Relaxed point defects in InNd3B24 (Im-3m)

Each is one defect in a periodic cell, named by the atoms that it adds and removes. Nearby atoms may have rearranged, and its site needn't be the most stable one. Unless it was free, the lattice is the bulk crystal's, which may come from another functional.

One interstitial H atom (B48HIn2Nd6), relaxed in r2SCAN with the lattice free:
57
Lattice="-8.3069 0 0 0 -8.3351 0 -8.3069 -8.3351 8.3351" pbc="T T T"
B -2.075 -6.251 0.831
B -6.23 -6.233 0.827
B -6.23 -2.101 0.827
B -2.075 -2.083 0.831
B -6.229 -9.179 2.04
B -6.229 -7.491 2.04
B -2.078 -9.174 2.073
B -2.078 -7.495 2.073
B -9.142 -6.251 2.069
B -7.47 -6.258 2.076
B -4.989 -6.25 2.084
B -3.318 -6.243 2.077
B -6.23 -5.001 2.059
B -2.077 -5.005 2.077
B -6.23 -3.333 2.059
B -2.077 -3.329 2.077
B -9.142 -2.083 2.069
B -7.47 -2.076 2.076
B -4.989 -2.084 2.084
B -3.318 -2.091 2.077
B -6.23 -10.455 3.317
B -10.382 -10.422 3.321
B -10.382 -6.247 3.321
B -6.23 -6.214 3.317
Nd -8.25 -8.335 4.16
H -6.23 -8.335 4.16
Nd -4.21 -8.335 4.16
Nd -8.304 -4.167 4.16
In -4.16 -4.167 4.16
B -6.23 -10.455 5.004
B -10.382 -10.422 5
B -10.382 -6.247 5
B -6.23 -6.214 5.004
B -11.625 -14.578 6.244
B -10.384 -13.34 6.244
B -10.384 -11.664 6.244
B -13.296 -10.419 6.237
B -11.625 -10.426 6.244
B -7.47 -10.411 6.245
B -10.384 -9.174 6.248
B -10.384 -7.495 6.248
B -13.296 -6.25 6.237
B -7.47 -6.258 6.245
B -9.142 -14.586 6.252
B -14.537 -13.336 6.262
B -14.537 -11.668 6.262
B -9.142 -10.418 6.252
B -14.536 -9.178 6.281
B -14.536 -7.491 6.281
B -14.537 -14.568 7.494
B -10.382 -14.586 7.49
B -14.537 -10.437 7.494
B -10.382 -10.418 7.49
Nd -12.457 -12.502 8.328
Nd -8.309 -12.502 8.328
In -16.606 -8.335 8.328
Nd -12.463 -8.335 8.328
